Relaxed surfaces of CaNiCo2O6 (Pnma)

Miller indices refer to the conventional cell with roughly a = 8.7 Å, b = 8.5 Å, c = 10.2 Å. A slab's termination, or an adsorbate's site, needn't be the most stable one. Unless it was free, the lattice is the bulk crystal's, which may come from another functional.

A (001) slab (16 Ca, 32 Co, 16 Ni and 96 O atoms), relaxed in r2SCAN+rVV10:
160
Lattice="8.3634 0 0 0 8.695 0 0 0 35.1296" pbc="T T F"
O 0.681 8.46 7.593
O 3.501 8.46 7.593
O 6.273 8.422 7.684
Ca 0.44 2.011 7.974
Ca 3.742 2.011 7.974
O 2.091 3.713 8.186
O 2.091 6.201 8.155
O 4.853 6.2 8.195
O 7.692 6.2 8.195
O 4.898 3.795 8.524
O 7.647 3.795 8.524
Co 0.714 5.054 8.496
Co 3.467 5.054 8.496
Ni 6.273 5.059 8.468
Ni 2.091 7.984 8.701
Co 4.9 7.971 8.72
Co 7.645 7.971 8.72
O 2.091 1.071 9.448
O 4.907 0.99 9.584
O 7.638 0.99 9.584
O 0.726 7.705 9.946
O 3.456 7.705 9.946
O 6.273 7.628 10.064
O 0.714 4.868 10.326
O 3.468 4.868 10.326
O 6.273 4.912 10.456
Co 4.899 3.672 10.69
Co 7.646 3.672 10.69
Co 0.732 0.697 10.752
Co 3.449 0.697 10.752
Ni 6.273 0.658 10.801
Ni 2.091 3.759 10.964
O 0.654 2.549 11.232
O 3.528 2.549 11.232
O 6.273 2.497 11.367
Ca 4.629 6.531 11.447
Ca 7.916 6.531 11.447
O 2.091 0.296 11.834
O 4.839 0.209 11.959
O 7.706 0.209 11.959
O 4.859 4.63 12.781
O 7.686 4.63 12.781
O 2.091 4.684 12.832
Ca 4.661 2.255 13.24
Ca 7.884 2.255 13.24
O 6.273 6.942 13.312
O 0.678 6.93 13.425
O 3.504 6.93 13.425
Ni 2.091 8.131 13.77
Co 4.892 8.174 13.823
Co 7.653 8.174 13.823
Ni 6.273 5.104 13.937
Co 0.727 5.088 13.954
Co 3.455 5.088 13.954
O 6.273 0.73 14.093
O 0.725 0.652 14.229
O 3.457 0.652 14.229
O 6.273 3.343 14.658
O 0.727 3.378 14.775
O 3.455 3.378 14.775
O 4.892 5.339 15.155
O 7.653 5.339 15.155
O 2.091 5.376 15.262
O 4.906 8.044 15.678
O 7.639 8.044 15.678
O 2.091 7.967 15.811
Ni 2.091 3.63 16
Co 4.914 3.627 15.962
Co 7.631 3.627 15.962
Co 0.71 0.517 16.079
Co 3.471 0.517 16.079
Ni 6.273 0.565 16.135
O 4.863 1.768 16.474
O 7.682 1.768 16.474
O 2.091 1.754 16.593
Ca 0.473 6.453 16.711
Ca 3.709 6.453 16.711
O 6.273 4.038 17.045
O 0.663 4.099 17.172
O 3.518 4.099 17.172
O 0.663 8.447 17.973
O 3.518 8.447 17.973
O 6.273 8.386 18.1
Ca 0.473 2.105 18.434
Ca 3.709 2.105 18.434
O 2.091 6.101 18.552
O 4.863 6.116 18.671
O 7.682 6.116 18.671
Ni 6.273 4.912 19.009
Co 0.71 4.864 19.065
Co 3.472 4.864 19.065
Ni 2.091 7.978 19.145
Co 4.914 7.974 19.182
Co 7.631 7.974 19.182
O 2.091 3.619 19.334
O 4.906 3.696 19.467
O 7.639 3.696 19.467
O 2.091 1.029 19.883
O 4.892 0.992 19.99
O 7.653 0.992 19.99
O 0.727 7.725 20.37
O 3.455 7.725 20.37
O 6.273 7.69 20.486
O 0.725 4.999 20.916
O 3.456 4.999 20.916
O 6.273 5.078 21.051
Co 0.727 0.74 21.191
Co 3.455 0.74 21.191
Ni 6.273 0.757 21.208
Co 4.892 3.826 21.322
Co 7.653 3.826 21.322
Ni 2.091 3.784 21.375
O 0.678 2.582 21.72
O 3.504 2.582 21.72
O 6.273 2.595 21.833
Ca 4.661 6.602 21.905
Ca 7.884 6.602 21.905
O 2.091 0.337 22.313
O 4.859 0.283 22.364
O 7.686 0.283 22.364
O 4.839 4.557 23.186
O 7.706 4.557 23.186
O 2.091 4.644 23.311
Ca 4.629 2.183 23.698
Ca 7.916 2.183 23.698
O 6.273 6.844 23.777
O 0.654 6.897 23.913
O 3.528 6.897 23.913
Ni 2.091 8.107 24.181
Ni 6.273 5.006 24.344
Co 0.732 5.044 24.393
Co 3.449 5.044 24.393
Co 4.899 8.019 24.455
Co 7.646 8.019 24.455
O 6.273 0.565 24.689
O 0.714 0.521 24.819
O 3.468 0.521 24.819
O 6.273 3.281 25.081
O 0.726 3.358 25.199
O 3.456 3.358 25.199
O 4.907 5.338 25.561
O 7.638 5.338 25.561
O 2.091 5.418 25.698
Ni 2.091 3.637 26.444
Co 4.9 3.624 26.425
Co 7.645 3.624 26.425
Co 0.714 0.707 26.649
Co 3.467 0.707 26.649
O 4.898 8.143 26.621
O 7.648 8.143 26.621
Ni 6.273 0.712 26.677
O 2.091 1.853 26.99
O 4.853 1.853 26.95
O 7.692 1.853 26.95
O 2.091 8.061 26.957
Ca 0.44 6.358 27.172
Ca 3.742 6.358 27.172
O 6.273 4.075 27.461
O 0.681 4.113 27.552
O 3.501 4.113 27.552

A (101) slab (16 Ca, 32 Co, 16 Ni and 96 O atoms, net moment 16 μB), relaxed in r2SCAN+rVV10:
160
Lattice="8.3634 0 0 0 13.5996 0 0 0 29.1582" pbc="T T F"
O 0.703 12.184 7.725
O 3.479 12.184 7.725
O 6.273 12.065 7.828
O 2.091 7.815 8.07
O 4.85 8.099 8.124
O 7.695 8.099 8.124
Ni 2.091 13.237 8.316
Ca 4.596 10.451 8.381
Ca 7.949 10.451 8.381
Co 4.875 13.226 8.362
Co 7.67 13.226 8.362
O 0.644 0.789 8.542
O 3.538 0.789 8.542
O 6.273 0.784 8.805
Co 0.702 7.64 9.148
Co 3.48 7.64 9.148
Ni 6.273 7.707 9.278
O 6.273 5.649 9.493
O 0.67 5.667 9.539
O 3.511 5.667 9.539
Ni 2.091 4.529 9.964
Co 4.903 4.584 10.047
Co 7.642 4.584 10.047
O 4.826 12.633 10.091
O 7.719 12.633 10.091
O 6.273 10.271 10.245
O 2.091 12.613 10.169
O 0.724 10.242 10.369
O 3.458 10.242 10.369
Ca 4.6 1.398 10.518
Ca 7.945 1.398 10.518
O 6.273 3.256 10.473
O 0.709 3.363 10.459
O 3.473 3.363 10.459
O 2.091 7.871 10.515
O 4.862 7.896 10.48
O 7.684 7.896 10.48
Co 0.735 12.017 11.17
Co 3.447 12.017 11.17
Ni 6.273 12.044 11.185
Ni 2.091 9.543 11.441
Co 4.91 9.555 11.407
Co 7.636 9.555 11.407
O 4.922 4.795 11.879
O 7.623 4.795 11.879
O 2.091 4.907 11.901
Ca 0.529 6.644 11.854
Ca 3.652 6.644 11.854
O 0.673 0.037 12.196
O 3.509 0.037 12.196
O 6.273 0.108 12.183
O 2.091 11.225 12.243
O 4.853 11.266 12.151
O 7.692 11.266 12.151
Ni 6.273 3.645 12.378
Co 0.735 3.693 12.36
Co 3.447 3.693 12.36
O 6.273 9.069 12.448
O 0.672 8.981 12.555
O 3.51 8.981 12.555
O 4.846 2.435 12.718
O 7.699 2.435 12.718
O 2.091 2.585 12.696
Ni 2.091 0.521 13.354
Co 4.894 0.511 13.418
Co 7.651 0.511 13.418
O 2.091 7.027 13.524
O 4.906 6.98 13.628
O 7.639 6.98 13.628
Ca 0.471 10.841 14.043
Ca 3.711 10.841 14.043
O 0.678 4.479 14.135
O 3.503 4.479 14.135
O 6.273 4.393 14.216
Co 0.714 8.016 14.307
Co 3.468 8.016 14.307
Ni 6.273 8.108 14.284
O 6.273 1.124 14.549
O 0.73 0.961 14.58
O 3.451 0.961 14.58
O 2.091 12.476 14.609
O 4.912 12.638 14.578
O 7.633 12.638 14.578
Ni 2.091 5.492 14.874
Co 4.895 5.584 14.851
Co 7.65 5.584 14.851
O 2.091 9.207 14.942
O 4.86 9.12 15.023
O 7.685 9.12 15.023
Ca 4.652 2.759 15.115
Ca 7.893 2.759 15.115
O 0.725 6.619 15.53
O 3.457 6.619 15.53
O 6.273 6.573 15.634
Co 0.712 13.089 15.741
Co 3.47 13.089 15.741
Ni 6.273 13.078 15.804
O 0.665 11.165 16.44
O 3.517 11.165 16.44
O 6.273 11.015 16.462
O 4.854 4.618 16.603
O 7.692 4.618 16.603
O 2.091 4.53 16.71
Co 4.916 9.907 16.799
Co 7.629 9.907 16.799
Ni 2.091 9.954 16.781
O 6.273 2.375 16.915
O 0.672 2.334 17.007
O 3.51 2.334 17.007
O 2.091 13.491 16.975
O 4.854 13.562 16.963
O 7.691 13.562 16.963
Ca 4.711 6.956 17.304
Ca 7.834 6.956 17.304
O 6.273 8.693 17.257
O 0.74 8.805 17.28
O 3.442 8.805 17.28
Ni 6.273 4.057 17.717
Co 0.728 4.045 17.751
Co 3.454 4.045 17.751
Ni 2.091 1.556 17.973
Co 4.916 1.583 17.988
Co 7.629 1.583 17.988
O 6.273 5.729 18.643
Ca 0.418 12.202 18.64
Ca 3.763 12.202 18.64
O 0.68 5.703 18.678
O 3.502 5.703 18.678
O 4.89 10.237 18.699
O 7.655 10.237 18.699
O 2.091 10.344 18.685
O 4.906 3.358 18.789
O 7.64 3.358 18.789
O 2.091 3.329 18.914
O 6.273 0.987 18.989
O 0.645 0.966 19.067
O 3.537 0.966 19.067
Co 0.721 9.016 19.112
Co 3.461 9.016 19.112
Ni 6.273 9.07 19.194
O 4.852 7.933 19.619
O 7.693 7.933 19.619
O 2.091 7.951 19.665
Ni 2.091 5.893 19.88
Co 4.883 5.96 20.01
Co 7.662 5.96 20.01
O 2.091 12.815 20.353
O 4.825 12.811 20.616
O 7.72 12.811 20.616
Co 0.693 0.374 20.796
Co 3.489 0.374 20.796
Ni 6.273 0.363 20.842
Ca 0.415 3.149 20.778
Ca 3.767 3.149 20.778
O 0.668 5.501 21.034
O 3.514 5.501 21.034
O 6.273 5.784 21.088
O 2.091 1.534 21.33
O 4.885 1.415 21.433
O 7.66 1.415 21.433

A (111) slab (16 Ca, 32 Co, 16 Ni and 96 O atoms), relaxed in r2SCAN+rVV10:
160
Lattice="12.0644 0 0 5.7978 12.0697 0 0 0 25.7181" pbc="T T F"
O 15.298 11.76 7.521
O 10.51 2.714 7.595
Ca 16.637 10.029 7.641
O 10.126 10.41 7.629
Ca 13.717 4.115 7.92
O 11.719 5.108 7.964
Co 9.934 1.184 8.138
O 8.228 4.001 8.135
Co 8.506 10.724 8.133
O 6.629 10.763 8.088
Ni 10.016 4.382 8.164
O 3.427 5.549 8.288
O 5.954 5.53 8.333
O 5.879 8.199 8.284
O 2.698 0.377 8.409
O 12.288 11.826 8.437
Co 4.776 6.822 8.578
Co 11.466 10.266 8.805
O 9.71 6.108 8.874
O 3.419 2.956 8.956
Ni 4.774 4.26 8.962
Co 11.538 6.56 9.022
O 13.332 6.939 9.086
Ca 7.604 6.912 9.178
O 8.284 9.22 9.23
O 8.483 1.576 9.301
Ni 1.053 0.499 9.368
Ca 4.687 1.043 9.354
O 10.995 8.509 9.4
O 11.192 0.683 9.521
Co 6.437 9.58 9.577
O 6.036 3.04 9.675
Co 7.924 3.432 9.753
Ni 13.53 11.983 9.819
O 3.799 7.432 9.925
O 16.649 9.908 9.883
O 9.749 3.874 10.018
Co 14.648 6.001 9.982
O 13.528 4.485 10.07
O 12.757 10.344 10.214
O 10.26 10.861 10.291
O 3.837 4.767 10.61
O 7.748 5.092 10.622
Ni 9.623 9.135 10.604
O 6.586 11.117 10.612
O 1.543 1.863 10.676
Co 2.749 3.221 10.689
Co 9.566 5.554 10.707
O 11.404 6.095 10.851
Ca 12.758 8.223 10.942
Co 16.829 11.44 10.914
O 6.32 8.306 10.95
O 6.326 0.6 11.06
Ca 10.01 1.972 11.066
O 8.953 7.43 11.136
O 14.939 11.781 11.249
Ni 4.474 8.604 11.283
O 4.07 2.09 11.451
Co 5.911 2.485 11.528
O 7.765 2.748 11.532
Co 11.559 10.942 11.611
O 11.638 3.449 11.743
Ni 12.74 4.929 11.692
O 14.024 6.322 11.705
O 14.74 8.915 11.654
O 8.494 9.779 11.928
O 10.88 9.198 12.017
O 11.608 0.734 12.303
Co 12.893 2.16 12.339
O 16.724 10.202 12.347
O 1.944 3.692 12.362
O 5.838 4.132 12.378
Co 7.644 8.149 12.358
Ni 7.64 4.576 12.476
O 9.466 5 12.523
Co 14.87 10.448 12.649
Ca 3.88 5.167 12.788
O 4.375 7.41 12.751
Ca 6.905 11.09 12.785
O 10.378 11.511 12.811
Ca 7.716 0.853 12.93
O 7.015 6.579 12.907
Ca 10.489 7 12.933
O 13.018 10.68 12.967
Co 14.587 7.642 13.069
O 2.129 1.021 13.195
Ni 3.955 1.444 13.242
O 5.758 1.889 13.34
O 9.652 2.328 13.356
Co 10.767 3.86 13.379
O 12.052 5.287 13.415
O 12.733 7.888 13.371
Co 9.749 9.942 13.36
O 6.514 8.892 13.701
O 8.899 8.311 13.79
Ni 10.92 1.091 14.026
O 12.022 2.572 13.975
O 15.433 11.768 14.014
Co 5.835 7.148 14.107
O 14.718 9.175 14.064
O 3.83 3.273 14.186
Co 5.684 3.536 14.19
O 7.525 3.93 14.267
Ni 12.919 9.486 14.435
O 14.519 6.309 14.469
O 8.44 10.66 14.583
Ca 13.65 4.048 14.652
O 5.27 5.42 14.658
Co 12.629 6.65 14.804
O 11.074 9.784 14.768
Ca 16.699 9.867 14.777
O 5.989 11.995 14.867
Co 2.03 0.466 15.011
Co 8.847 2.8 15.03
O 10.052 4.157 15.042
O 3.848 0.929 15.096
O 7.758 1.253 15.108
O 10.807 6.973 15.106
Ni 7.77 8.955 15.114
O 7.134 7.229 15.427
O 4.636 7.746 15.504
O 10.131 1.536 15.648
Co 9.012 0.02 15.736
O 1.846 2.146 15.701
O 12.808 8.182 15.835
O 13.594 10.658 15.793
Ni 3.863 6.107 15.899
Co 3.672 2.588 15.965
O 5.559 2.98 16.044
Co 10.956 8.51 16.142
O 12.468 5.337 16.197
O 6.398 9.581 16.318
O 3.112 4.444 16.417
Ca 6.909 4.978 16.364
Ni 10.543 5.521 16.351
O 9.109 8.87 16.488
Ca 9.789 11.179 16.54
O 16.125 11.151 16.632
Co 5.855 11.53 16.696
Ni 6.821 1.76 16.756
O 8.177 3.064 16.762
O 7.684 11.982 16.844
Co 5.927 7.825 16.913
Co 12.617 11.268 17.14
O 8.898 5.644 17.31
O 5.105 6.264 17.281
O 5.642 0.49 17.385
O 8.169 0.471 17.43
O 11.514 9.891 17.434
Ni 1.58 1.638 17.554
O 3.368 2.019 17.583
Co 13.726 4.836 17.58
O 10.764 7.327 17.63
Co 8.887 7.366 17.585
O 11.94 0.912 17.754
Ca 9.942 1.905 17.799
O 13.15 3.306 18.123
O 7.267 7.68 18.089
Ca 12.821 8.061 18.077
O 14.16 6.33 18.197
